Relaxed crystal structures

Ag2Cu2O(SeO4) (P4/mbm), relaxed in r2SCAN+rVV10:
{"group": "P4/mbm", "cell": {"a": 8.736, "c": 3.032}, "sites": [["Ag", "4g", 0.2085, 0.7085, 0], ["Cu", "4h", 0.3863, 0.8863, 0.5], ["Se", "2b", 0, 0, 0.5], ["O", "2d", 0, 0.5, 0], ["O", "8j", 0.0181, 0.7854, 0.5]]}

Ag2Cu2O(SeO4) (P-1), relaxed in r2SCAN+rVV10:
{"group": "P-1", "cell": {"a": 5.821, "b": 5.688, "c": 8.175, "alpha": 88.43, "beta": 83.65, "gamma": 109.85}, "sites": [["Cu", "2i", -0.0014, 0.2527, 0.0041], ["Cu", "1d", 0.5, 0, 0], ["Cu", "1e", 0.5, 0.5, 0], ["O", "2i", 0.2054, 0.0653, 0.0601], ["O", "2i", 0.2011, 0.5648, 0.0769], ["O", "2i", 0.5709, 0.0329, 0.2458], ["O", "2i", 0.6064, 0.5228, 0.2285], ["Se", "2i", 0.5666, 0.2745, 0.3627], ["O", "2i", 0.2638, 0.2034, 0.4381], ["Ag", "2i", -0.0635, 0.9244, 0.2996], ["Ag", "2i", 1.1932, 0.5936, 0.351]]}

Ag2Cu2O(SeO4) (P-1), relaxed in r2SCAN+rVV10:
{"group": "P-1", "cell": {"a": 4.579, "b": 6.583, "c": 33.839, "alpha": 89.09, "beta": 89.76, "gamma": 86.75}, "sites": [["Cu", "2i", 0.242, 0.0831, 0.0206], ["Cu", "2i", 0.2413, 0.5826, 0.0206], ["Cu", "2i", 0.7308, 0.2492, 0.0618], ["Cu", "2i", 0.7339, 0.7473, 0.0601], ["Cu", "2i", 0.2136, 0.4099, 0.1032], ["Cu", "2i", 0.2132, 0.9154, 0.1015], ["Cu", "2i", 0.699, 0.5885, 0.1375], ["Cu", "2i", 0.6818, 0.0907, 0.1457], ["O", "2i", 0.4706, 0.8251, 0.0175], ["O", "2i", 1.0159, 0.3403, 0.0231], ["O", "2i", 0.9546, 0.9925, 0.0585], ["O", "2i", 0.5021, 0.5053, 0.0641], ["O", "2i", 0.4391, 0.155, 0.0994], ["O", "2i", 1.0054, 0.672, 0.1022], ["O", "2i", 0.8939, 0.3321, 0.1371], ["O", "2i", 0.4813, 0.8341, 0.1428], ["Se", "2i", 0.5271, 0.0805, 0.2282], ["O", "2i", 0.3992, 0.2772, 0.1989], ["O", "2i", 0.8345, 1.013, 0.2001], ["O", "2i", 0.6717, 0.2052, 0.2674], ["Ag", "2i", 0.3046, 0.7094, 0.1953], ["Ag", "2i", 0.8797, 0.4271, 0.2051], ["Se", "2i", 1.0494, 0.77, 0.2863], ["O", "2i", 0.6798, 0.763, 0.2882], ["O", "2i", 1.1438, 0.5903, 0.2514], ["O", "2i", 1.1237, 0.6201, 0.3274], ["Ag", "2i", 1.1478, 0.2808, 0.2895], ["Ag", "2i", 0.6033, 0.4998, 0.3362], ["Ag", "2i", 0.6015, 0.0098, 0.3365], ["Se", "2i", 1.055, 0.2634, 0.39], ["O", "2i", 0.6813, 0.2672, 0.3875], ["O", "2i", 1.1199, 0.0979, 0.3513], ["O", "2i", 0.1055, 0.0958, 0.4291], ["Ag", "2i", 0.9944, 0.7729, 0.3908], ["Se", "2i", 0.5232, 0.559, 0.4476], ["O", "2i", 0.8921, 0.5315, 0.4526], ["O", "2i", 0.5006, 0.7073, 0.4056], ["O", "2i", 0.4604, 0.7445, 0.4834], ["Ag", "2i", 0.6068, 0.0312, 0.4476], ["Ag", "2i", -0.0312, 0.7814, 0.5048]]}

Ag2Cu2O(SeO4) (P-1), relaxed in r2SCAN+rVV10:
{"group": "P-1", "cell": {"a": 6.037, "b": 5.659, "c": 31.993, "alpha": 91.81, "beta": 84.86, "gamma": 109.18}, "sites": [["Cu", "2i", 0.8683, 0.2892, 0.0382], ["Cu", "2i", 0.8673, 0.7906, 0.0387], ["Cu", "2i", 0.3666, 0.0405, 0.0386], ["Cu", "2i", 0.3682, 0.5394, 0.0379], ["Cu", "2i", 0.6076, 0.3736, 0.1135], ["Cu", "2i", 0.6036, 0.8708, 0.114], ["Cu", "2i", 0.1029, 0.1233, 0.1164], ["Cu", "2i", 0.1058, 0.6205, 0.1139], ["O", "2i", 0.069, 0.1068, 0.0559], ["O", "2i", 0.0719, 0.6073, 0.0542], ["O", "2i", 0.6648, 0.9729, 0.0215], ["O", "2i", 0.6659, 0.4734, 0.0217], ["O", "2i", 0.8045, 0.1869, 0.1307], ["O", "2i", 0.8129, 0.6917, 0.1291], ["O", "2i", 0.3974, 0.0546, 0.0986], ["O", "2i", 0.4016, 0.5531, 0.0975], ["Se", "2i", 0.2895, 0.456, 0.1973], ["O", "2i", 0.1592, 0.1643, 0.1769], ["O", "2i", 0.1754, 0.6493, 0.1728], ["O", "2i", 0.1332, 0.432, 0.245], ["Ag", "2i", 0.6728, 0.1641, 0.1954], ["Ag", "2i", 0.8514, 0.7538, 0.1999], ["Se", "2i", 0.6769, 0.4017, 0.2872], ["O", "2i", 0.6723, 0.6787, 0.2662], ["O", "2i", 0.4924, 0.1668, 0.2573], ["O", "2i", 0.491, 0.3914, 0.3306], ["Ag", "2i", 0.017, 0.0407, 0.2733], ["Ag", "2i", 0.321, 0.7645, 0.2901], ["Se", "2i", 0.0471, 0.3421, 0.3702], ["O", "2i", 0.0519, 0.6167, 0.348], ["O", "2i", 0.8563, 0.1015, 0.3432], ["O", "2i", 0.8557, 0.3523, 0.4134], ["Ag", "2i", 0.4427, 1.0142, 0.3665], ["Ag", "2i", 0.7065, 0.7001, 0.3808], ["Se", "2i", 0.416, 0.2847, 0.4586], ["O", "2i", 0.4015, 0.5472, 0.4361], ["O", "2i", 0.2411, 0.0472, 0.4297], ["O", "2i", 0.2278, 0.2703, 0.5033], ["Ag", "2i", 0.8041, 1.0334, 0.4542], ["Ag", "2i", 0.094, 0.657, 0.4659]]}

Ag2SeO3 (P21/c), no spin, relaxed in r2SCAN+rVV10:
{"group": "P2_1/c", "cell": {"a": 4.782, "b": 10.289, "c": 6.857, "beta": 90.61}, "sites": [["Se", "4e", 0.2435, 0.09, 0.153], ["O", "4e", 0.6022, 0.1029, 0.1436], ["O", "4e", 0.1854, 0.215, 0.3145], ["O", "4e", 0.2182, 0.9603, 0.3073], ["Ag", "4e", 0.2768, 0.0864, 0.6278], ["Ag", "4e", 0.7202, 0.2461, 0.4095]]}

Ag2Cu2O(SeO4) (P-1), relaxed in r2SCAN+rVV10:
{"group": "P-1", "cell": {"a": 6.134, "b": 5.743, "c": 30.853, "alpha": 96.76, "beta": 92.17, "gamma": 99.22}, "sites": [["Cu", "2i", 0.8849, 0.2924, 0.0392], ["Cu", "2i", 0.8844, 0.793, 0.039], ["Cu", "2i", 0.3854, 0.0428, 0.039], ["Cu", "2i", 0.3832, 0.5436, 0.0392], ["Cu", "2i", 0.6534, 0.383, 0.1151], ["Cu", "2i", 0.6506, 0.8788, 0.1159], ["Cu", "2i", 0.1564, 0.1295, 0.1172], ["Cu", "2i", 0.1464, 0.6277, 0.1175], ["O", "2i", 0.0898, 0.0851, 0.0544], ["O", "2i", 0.0862, 0.5866, 0.0549], ["O", "2i", 0.6822, 1.0001, 0.0232], ["O", "2i", 0.681, 0.4997, 0.0234], ["O", "2i", 0.8581, 0.1699, 0.1261], ["O", "2i", 0.8521, 0.675, 0.1318], ["O", "2i", 0.4493, 0.0889, 0.1016], ["O", "2i", 0.4438, 0.5869, 0.1021], ["Se", "2i", 0.3688, 0.465, 0.202], ["O", "2i", 0.225, 0.1901, 0.1822], ["O", "2i", 0.2127, 0.6525, 0.1804], ["O", "2i", 0.3007, 0.5033, 0.2546], ["Ag", "2i", 0.8294, 0.2236, 0.1947], ["Ag", "2i", 0.8875, 0.7436, 0.2068], ["Se", "2i", 0.5285, -0.0102, 0.263], ["O", "2i", 0.7394, 0.8256, 0.2724], ["O", "2i", 0.6902, 0.2615, 0.2573], ["O", "2i", 0.4384, 0.0631, 0.3122], ["Ag", "2i", 0.994, 0.4429, 0.2931], ["Ag", "2i", 1.0033, -0.0354, 0.3215], ["Ag", "2i", 0.5643, 0.5121, 0.3238], ["Se", "2i", 1.0955, 0.4532, 0.3915], ["O", "2i", 0.1673, 0.1757, 0.3814], ["O", "2i", 0.2258, 0.5991, 0.3511], ["O", "2i", 0.2647, 0.5716, 0.4362], ["Ag", "2i", 0.4503, 0.9862, 0.3884], ["Se", "2i", 0.9026, 0.9302, 0.4394], ["O", "2i", 0.8285, 0.2074, 0.4478], ["O", "2i", 0.7571, 0.8011, 0.4797], ["O", "2i", 0.7434, 0.8082, 0.3935], ["Ag", "2i", 0.5505, 0.4017, 0.4463], ["Ag", "1f", 0.5, 0, 0.5], ["Ag", "1g", 0, 0.5, 0.5]]}

Ag2SeO3 (P21/c), no spin, relaxed in r2SCAN+rVV10:
{"group": "P2_1/c", "cell": {"a": 6.283, "b": 9.659, "c": 7.106, "beta": 127.8}, "sites": [["Se", "4e", 0.2826, 0.0983, 0.0507], ["O", "4e", 0.6287, 0.1168, 0.2171], ["O", "4e", 0.2133, 0.2401, 0.1512], ["O", "4e", 0.2793, 0.9701, 0.2141], ["Ag", "4e", 0.208, 0.0623, 0.471], ["Ag", "4e", 0.7762, 0.2576, 0.5474]]}

Ag2Cu2O(SeO4) (P21/m), relaxed in r2SCAN+rVV10:
{"group": "P2_1/m", "cell": {"a": 3.837, "b": 15.807, "c": 4.788, "beta": 100.74}, "sites": [["Cu", "4f", 0.2738, 0.0589, 0.0965], ["O", "4f", 0.769, 0.0513, 0.0695], ["O", "4f", 0.3547, 0.1684, 0.2652], ["Se", "2e", 0.0509, 0.25, 0.2606], ["O", "2e", 0.0213, 0.25, 0.6068], ["Ag", "4f", 0.6414, 0.1299, 0.6917]]}

Ag2Cu2O(SeO4) (P-1), relaxed in r2SCAN+rVV10:
{"group": "P-1", "cell": {"a": 6.084, "b": 5.741, "c": 31.345, "alpha": 85.49, "beta": 97.12, "gamma": 105.63}, "sites": [["Cu", "2i", 0.9038, 0.2745, 0.0391], ["Cu", "2i", 0.9033, 0.7747, 0.0388], ["Cu", "2i", 0.4029, 0.0228, 0.0382], ["Cu", "2i", 0.4013, 0.5235, 0.0383], ["Cu", "2i", 0.7004, 0.327, 0.1132], ["Cu", "2i", 0.6998, 0.8215, 0.1136], ["Cu", "2i", 0.2024, 0.0702, 0.1159], ["Cu", "2i", 0.1981, 0.5677, 0.1167], ["O", "2i", 0.121, 0.0748, 0.0538], ["O", "2i", 0.1186, 0.576, 0.0546], ["O", "2i", 0.6875, 0.975, 0.0229], ["O", "2i", 0.6866, 0.4744, 0.023], ["O", "2i", 0.9164, 0.1284, 0.1244], ["O", "2i", 0.9159, 0.6238, 0.1308], ["O", "2i", 0.4838, 0.0219, 0.0998], ["O", "2i", 0.4813, 0.5204, 0.1], ["Se", "2i", 0.4431, 0.3359, 0.2011], ["O", "2i", 0.289, 0.0713, 0.1787], ["O", "2i", 0.3036, 0.5457, 0.1782], ["O", "2i", 0.345, 0.3011, 0.2504], ["Ag", "2i", 0.846, 0.0859, 0.1897], ["Ag", "2i", -0.0052, 0.6486, 0.2038], ["Se", "2i", 0.9276, -0.02, 0.2877], ["O", "2i", -0.009, 0.7162, 0.2761], ["O", "2i", 0.7015, 0.9857, 0.2493], ["O", "2i", 0.768, 0.8832, 0.33], ["Ag", "2i", 0.3825, 0.6844, 0.2741], ["Ag", "2i", 0.937, 0.4691, 0.3377], ["Ag", "2i", 0.493, 0.1278, 0.3129], ["Se", "2i", 0.4776, 0.4814, 0.3867], ["O", "2i", 0.6648, 0.3002, 0.3848], ["O", "2i", 0.3224, 0.3046, 0.4247], ["O", "2i", 0.3067, 0.3999, 0.3397], ["Ag", "2i", 0.9726, 0.0661, 0.3942], ["Se", "2i", 0.0478, 0.5862, 0.4451], ["O", "2i", 0.843, 0.7361, 0.452], ["O", "2i", 0.1443, 0.7277, 0.3991], ["O", "2i", 0.2637, 0.7396, 0.4824], ["Ag", "2i", 0.544, 0.0009, 0.442], ["Ag", "1h", 0.5, 0.5, 0.5], ["Ag", "1b", 0, 0, 0.5]]}

Ag2Cu2O(SeO4) (P21), relaxed in r2SCAN+rVV10:
{"group": "P2_1", "cell": {"a": 4.683, "b": 6.96, "c": 31.237, "beta": 98.67}, "sites": [["O", "2a", -0.0032, 0.2334, 0.0004], ["O", "2a", 0.4984, 0.4889, -0.0009], ["Cu", "2a", 0.7545, 0.1406, 0.0421], ["Cu", "2a", 0.7589, 0.6349, 0.0409], ["Cu", "2a", 0.2629, 0.3869, 0.0402], ["Cu", "2a", 0.2635, 0.8879, 0.0411], ["O", "2a", 1.0149, 0.2968, 0.0808], ["O", "2a", 1.02, 0.7908, 0.08], ["O", "2a", 0.5204, 0.0368, 0.085], ["O", "2a", 0.5242, 0.5287, 0.0826], ["Cu", "2a", 0.2744, 0.1407, 0.1218], ["Cu", "2a", 0.2701, 0.6237, 0.1208], ["Cu", "2a", 0.7887, 0.3813, 0.1255], ["Cu", "2a", 0.7835, 0.8786, 0.1228], ["O", "2a", 1.0392, 0.209, 0.161], ["O", "2a", 1.0075, 0.6982, 0.1576], ["O", "2a", 0.5405, 0.4913, 0.1673], ["O", "2a", 0.5853, 0.8808, 0.1753], ["Se", "2a", 0.7123, 0.6699, 0.2017], ["O", "2a", 0.4431, 0.6715, 0.2377], ["Ag", "2a", 1.2195, 0.3742, 0.2241], ["Ag", "2a", 1.176, 0.9677, 0.2097], ["Se", "2a", 0.7666, 0.0602, 0.2807], ["O", "2a", 0.4072, 0.0469, 0.2863], ["O", "2a", 0.7601, 0.2462, 0.2452], ["O", "2a", -0.1134, 0.1821, 0.3278], ["Ag", "2a", 0.8442, 0.5113, 0.2875], ["Ag", "2a", 0.359, 0.3109, 0.3326], ["Ag", "2a", 0.364, 0.7285, 0.3118], ["Se", "2a", 0.9114, 0.5591, 0.3861], ["O", "2a", 0.5417, 0.5528, 0.3807], ["O", "2a", -0.0614, 0.7193, 0.3441], ["O", "2a", -0.0162, 0.7115, 0.4292], ["Ag", "2a", 0.892, 0.0228, 0.3938], ["Se", "2a", 0.4666, 0.2727, 0.4475], ["O", "2a", 0.836, 0.2861, 0.4518], ["O", "2a", 0.4523, 0.1189, 0.4903], ["O", "2a", 0.4017, 0.1136, 0.4055], ["Ag", "2a", 0.49, 0.801, 0.4434], ["Ag", "2a", 0.9644, 1.009, 0.4975]]}

Ag2Cu2O(SeO4) (P-1), relaxed in r2SCAN+rVV10:
{"group": "P-1", "cell": {"a": 4.982, "b": 6.73, "c": 8.148, "alpha": 74.44, "beta": 101.34, "gamma": 91.34}, "sites": [["Cu", "2i", 0.2481, 0.6095, -0.0528], ["Cu", "2i", 0.2667, 0.0927, -0.0218], ["O", "2i", 0.401, 0.3532, -0.065], ["O", "2i", 0.1127, 0.8385, -0.003], ["Se", "2i", 0.212, 0.1726, 0.3643], ["O", "2i", 0.0747, 0.4085, 0.2254], ["O", "2i", 0.5508, 0.2121, 0.3762], ["O", "2i", 0.1642, 0.2021, 0.5581], ["Ag", "2i", 0.218, 0.754, 0.2949], ["Ag", "2i", 0.6988, 0.517, 0.3783]]}

Ag2Cu2O(SeO4) (P-1), relaxed in r2SCAN+rVV10:
{"group": "P-1", "cell": {"a": 5.783, "b": 6.142, "c": 15.02, "alpha": 99.15, "beta": 95.45, "gamma": 96.65}, "sites": [["Ag", "2i", 0.0467, 0.2803, 0.3422], ["Ag", "2i", 0.1351, 0.3789, 0.749], ["Ag", "2i", 0.2988, 0.4886, 0.5811], ["Ag", "2i", 0.3564, 0.5599, 0.2573], ["Cu", "2i", 0.0125, 0.6602, 0.0776], ["Cu", "2i", 0.2436, 0.8371, 0.9141], ["Cu", "2i", 0.2595, 0.1606, 0.0779], ["Cu", "2i", 0.4891, 0.3427, 0.9234], ["Se", "2i", 0.2049, 0.8545, 0.4468], ["Se", "2i", 0.4891, 0.9691, 0.7426], ["O", "2i", 0.0281, 0.2416, 0.503], ["O", "2i", 0.0698, 0.8893, 0.3448], ["O", "2i", 0.2225, 0.1508, 0.9483], ["O", "2i", 0.2513, 0.5221, 0.8889], ["O", "2i", 0.2425, 0.8534, 0.7829], ["O", "2i", 0.2472, 0.4758, 0.1057], ["O", "2i", 0.276, 0.8443, 0.0449], ["O", "2i", 0.2941, 0.1567, 0.2082], ["O", "2i", 0.3126, 0.6058, 0.4116], ["O", "2i", 0.4588, 0.8347, 0.6352]]}

Ag2Cu4O4(SeO3) (P-1), relaxed in r2SCAN+rVV10:
{"group": "P-1", "cell": {"a": 5.759, "b": 6.153, "c": 19.592, "alpha": 87.65, "beta": 96.44, "gamma": 95.59}, "sites": [["Cu", "2i", 0.0069, 0.6206, 0.0621], ["Cu", "2i", 0.5075, 0.6199, 0.0619], ["Cu", "2i", 0.2575, 0.1181, 0.0592], ["Cu", "2i", 0.7584, 0.123, 0.0624], ["Cu", "2i", 0.0224, 0.8677, 0.1805], ["Cu", "2i", 0.5214, 0.8644, 0.1794], ["Cu", "2i", 0.271, 0.3691, 0.182], ["Cu", "2i", 0.7673, 0.3664, 0.1874], ["O", "2i", 0.2452, 0.4184, 0.084], ["O", "2i", 0.7484, 0.422, 0.0885], ["O", "2i", 0.2661, 0.8177, 0.0349], ["O", "2i", 0.7673, 0.8221, 0.0381], ["O", "2i", 0.2601, 0.6686, 0.2019], ["O", "2i", 0.762, 0.6671, 0.2057], ["O", "2i", 0.2838, 0.0689, 0.1572], ["O", "2i", 0.7832, 0.0696, 0.1601], ["Ag", "2i", 0.0545, 0.3585, 0.3802], ["Ag", "2i", 0.8733, 0.7453, 0.3112], ["Ag", "2i", 0.706, 0.5515, 0.4384], ["Ag", "2i", 0.3657, 0.6808, 0.3164], ["Se", "2i", 0.206, 0.8785, 0.4597], ["Se", "2i", 0.5202, 0.1498, 0.317], ["O", "2i", 0.0287, 0.2391, 0.5027], ["O", "2i", 0.074, 0.9658, 0.3823], ["O", "2i", 0.765, 0.2852, 0.2861], ["O", "2i", 0.3, 0.2998, 0.2801], ["O", "2i", 0.3149, 0.6456, 0.4331], ["O", "2i", 0.5477, 0.2321, 0.3982]]}
